Relaxed structures: Pm-3m BaZrO3(100) on I-42d MgGeP2(001)

2 cells of BaZrO3(100) on 1 of MgGeP2(001), with [01-1] along [100]; the film is strained by −3.1% and −3.1% in the plane and +1.9% along its normal. The learned potential PET-MAD placed the film on the substrate, for up to three pairs of terminations. DFT then relaxed up to 6 Å on each side of the interface, with the rest of the substrate held and the rest of the film rigid, and the same atoms of each slab alone.

The strained slab of Pm-3m BaZrO3(100) alone (10 Ba, 30 O and 10 Zr atoms), relaxed in r2SCAN+rVV10:
50
Lattice="5.7457 0 0 0 5.7457 0 0 0 33.6" pbc="T T F"
O 1.664 0.571 7.247
O 4.538 0.714 7.212
O 1.807 3.444 7.211
O 4.68 3.587 7.249
Zr 0.299 2.08 7.288
Zr 3.172 4.952 7.288
Ba 3.172 2.079 9.232
Ba 0.299 4.952 9.236
O 0.3 2.08 9.316
O 3.171 4.953 9.316
O 4.829 0.423 11.458
O 1.956 0.865 11.459
Zr 0.299 2.08 11.473
O 4.387 3.296 11.459
O 1.515 3.737 11.458
Zr 3.172 4.953 11.473
O 0.298 2.08 13.595
Ba 3.171 2.08 13.595
Ba 0.298 4.953 13.595
O 3.171 4.953 13.595
O 1.734 0.644 15.731
O 4.607 0.644 15.731
Zr 0.298 2.08 15.731
O 1.734 3.517 15.731
O 4.607 3.517 15.731
Zr 3.171 4.953 15.731
O 0.298 2.08 17.868
Ba 3.171 2.08 17.868
Ba 0.298 4.953 17.868
O 3.171 4.953 17.868
O 1.734 0.644 20.004
O 4.607 0.644 20.004
Zr 0.298 2.08 20.004
O 1.734 3.517 20.004
O 4.607 3.517 20.004
Zr 3.171 4.953 20.004
O 0.299 2.08 22.128
Ba 3.172 2.082 22.112
Ba 0.299 4.955 22.112
O 3.172 4.952 22.128
O 1.725 0.636 24.284
O 4.604 0.642 24.286
Zr 0.297 2.079 24.305
O 1.731 3.515 24.286
O 4.598 3.509 24.284
Zr 3.17 4.952 24.305
Ba 3.175 2.084 26.29
Ba 0.302 4.957 26.29
O 0.294 2.074 26.385
O 3.167 4.947 26.385

The interface (10 Ba, 7 Ge, 7 Mg, 30 O, 14 P and 10 Zr atoms), relaxed in r2SCAN+rVV10:
78
Lattice="5.7457 0 0 0 5.7457 0 0 0 53.76" pbc="T T F"
P 1.785 5.027 7.161
Mg 2.581 3.058 8.452
Ge 0.434 5.415 8.804
P 4.481 4.212 9.84
P 1.267 1.479 9.944
Mg 2.942 0.008 11.188
Ge 5.731 2.866 11.302
P 4.308 1.596 12.601
P 1.465 4.161 12.553
Mg 0 0 13.902
Ge 2.873 2.873 13.902
P 1.61 1.436 15.226
P 4.136 4.309 15.226
Ge 2.873 0 16.549
Mg 0 2.873 16.549
P 4.309 1.263 17.873
P 1.436 4.483 17.873
Ge 0 0 19.196
Mg 2.873 2.873 19.196
P 1.264 1.443 20.52
P 4.476 4.301 20.516
Mg 2.841 5.71 21.831
Ge 5.724 2.857 21.85
P 4.25 1.595 23.171
P 1.428 4.1 23.208
Mg 0.19 0.177 24.34
Ge 3.111 3.13 24.552
P 2.118 1.293 25.745
O 1.898 1.778 27.389
Ba 4.902 1.754 27.389
Ba 2.087 4.523 27.449
O 5.095 4.689 27.522
O 3.222 0.081 29.526
O 3.704 2.954 29.484
Zr 4.944 4.638 29.518
O 0.344 0.617 29.64
Zr 2.037 1.743 29.648
O 0.872 3.434 29.657
O 2.092 1.755 31.718
O 4.9 4.637 31.745
Ba 4.923 1.78 31.753
Ba 2.059 4.639 31.762
O 0.618 0.332 33.875
O 3.491 0.332 33.875
Zr 2.055 1.769 33.875
O 0.618 3.205 33.875
O 3.491 3.205 33.875
Zr 4.928 4.642 33.875
O 2.055 1.769 36.012
Ba 4.928 1.769 36.012
Ba 2.055 4.642 36.012
O 4.928 4.642 36.012
O 0.618 0.332 38.148
O 3.491 0.332 38.148
Zr 2.055 1.769 38.148
O 0.618 3.205 38.148
O 3.491 3.205 38.148
Zr 4.928 4.642 38.148
O 2.055 1.769 40.285
Ba 4.928 1.769 40.285
Ba 2.055 4.642 40.285
O 4.928 4.642 40.285
O 0.623 0.329 42.41
O 3.495 0.334 42.406
Zr 2.054 1.768 42.402
O 0.622 3.207 42.406
O 3.496 3.201 42.41
Zr 4.927 4.641 42.402
O 2.056 1.767 44.552
Ba 4.928 1.77 44.605
Ba 2.055 4.642 44.605
O 4.929 4.64 44.552
O 0.623 0.328 46.626
O 3.494 0.33 46.626
Zr 2.055 1.767 46.578
O 0.621 3.202 46.626
O 3.496 3.2 46.626
Zr 4.928 4.64 46.578

The strained slab of Pm-3m BaZrO3(100) alone (10 Ba, 30 O and 10 Zr atoms), relaxed in r2SCAN+rVV10:
50
Lattice="5.7457 0 0 0 5.7457 0 0 0 33.6" pbc="T T F"
O 2.019 1.754 7.23
O 4.888 4.62 7.23
Ba 4.89 1.761 7.256
Ba 2.015 4.631 7.256
O 3.162 0.026 9.321
O 0.291 0.606 9.319
Zr 2.017 1.755 9.304
O 3.745 2.898 9.324
O 0.87 3.479 9.322
Zr 4.889 4.627 9.304
O 2.016 1.753 11.476
Ba 4.89 1.755 11.524
Ba 2.016 4.628 11.524
O 4.89 4.627 11.476
O 0.58 0.318 13.621
O 3.453 0.318 13.621
Zr 2.016 1.754 13.621
O 0.58 3.191 13.621
O 3.453 3.191 13.621
Zr 4.889 4.627 13.621
O 2.016 1.754 15.758
Ba 4.889 1.754 15.758
Ba 2.016 4.627 15.758
O 4.889 4.627 15.758
O 0.58 0.318 17.894
O 3.453 0.318 17.894
Zr 2.016 1.754 17.894
O 0.58 3.191 17.894
O 3.453 3.191 17.894
Zr 4.889 4.627 17.894
O 2.016 1.754 20.03
Ba 4.889 1.754 20.03
Ba 2.016 4.627 20.03
O 4.889 4.627 20.03
Zr 2.016 1.753 22.148
Zr 4.889 4.626 22.148
O 0.585 0.314 22.156
O 3.457 0.319 22.152
O 0.584 3.192 22.152
O 3.458 3.186 22.156
O 2.018 1.752 24.298
O 4.891 4.625 24.298
Ba 4.889 1.755 24.351
Ba 2.016 4.628 24.351
Zr 2.017 1.752 26.324
Zr 4.89 4.625 26.324
O 0.585 0.313 26.372
O 3.456 0.315 26.372
O 0.583 3.188 26.372
O 3.458 3.186 26.372
